Relaxed crystal structures

TaAs (I41md), relaxed in PBE:
{"group": "I4_1md", "cell": {"a": 3.463, "c": 11.733}, "sites": [["Ta", "4a", 0, 0, 0], ["As", "4a", 0, 0, 0.4178]]}

SrAs3 (C2/m), relaxed in PBE:
{"group": "C2/m", "cell": {"a": 9.737, "b": 7.724, "c": 5.938, "beta": 112.87}, "sites": [["Sr", "4i", 0.1645, 0, 0.3318], ["As", "4i", 0.005, 0.5, 0.2149], ["As", "8j", 0.8615, 0.2307, 0.1951]]}

BaSrAg2As2 (P-3m1), relaxed in PBE:
{"group": "P-3m1", "cell": {"a": 4.611, "c": 8.752}, "sites": [["Ba", "1a", 0, 0, 0], ["Sr", "1b", 0, 0, 0.5], ["Ag", "2d", "1/3", "2/3", 0.2665], ["As", "2d", "1/3", "2/3", 0.7414]]}

LiCa3Ag2As3 (Amm2), relaxed in PBE:
{"group": "Amm2", "cell": {"a": 4.293, "b": 12.505, "c": 7.185}, "sites": [["Li", "2a", 0, 0, 0.251], ["Ag", "4d", 0, 0.1235, 0.8937], ["Ca", "2b", 0.5, 0, 0.6061], ["Ca", "4e", 0.5, 0.2894, 0.7229], ["As", "2b", 0.5, 0, 0.028], ["As", "4d", 0, 0.3363, 0.0123]]}

NaCa3Ag2As3 (Amm2), relaxed in PBE:
{"group": "Amm2", "cell": {"a": 4.338, "b": 12.598, "c": 7.453}, "sites": [["Na", "2a", 0, 0, 0.255], ["Ag", "4d", 0, 0.1244, 0.8888], ["Ca", "2b", 0.5, 0, 0.6148], ["Ca", "4e", 0.5, 0.2884, 0.724], ["As", "2b", 0.5, 0, 1.0087], ["As", "4d", 0, 0.3308, 0.0217]]}
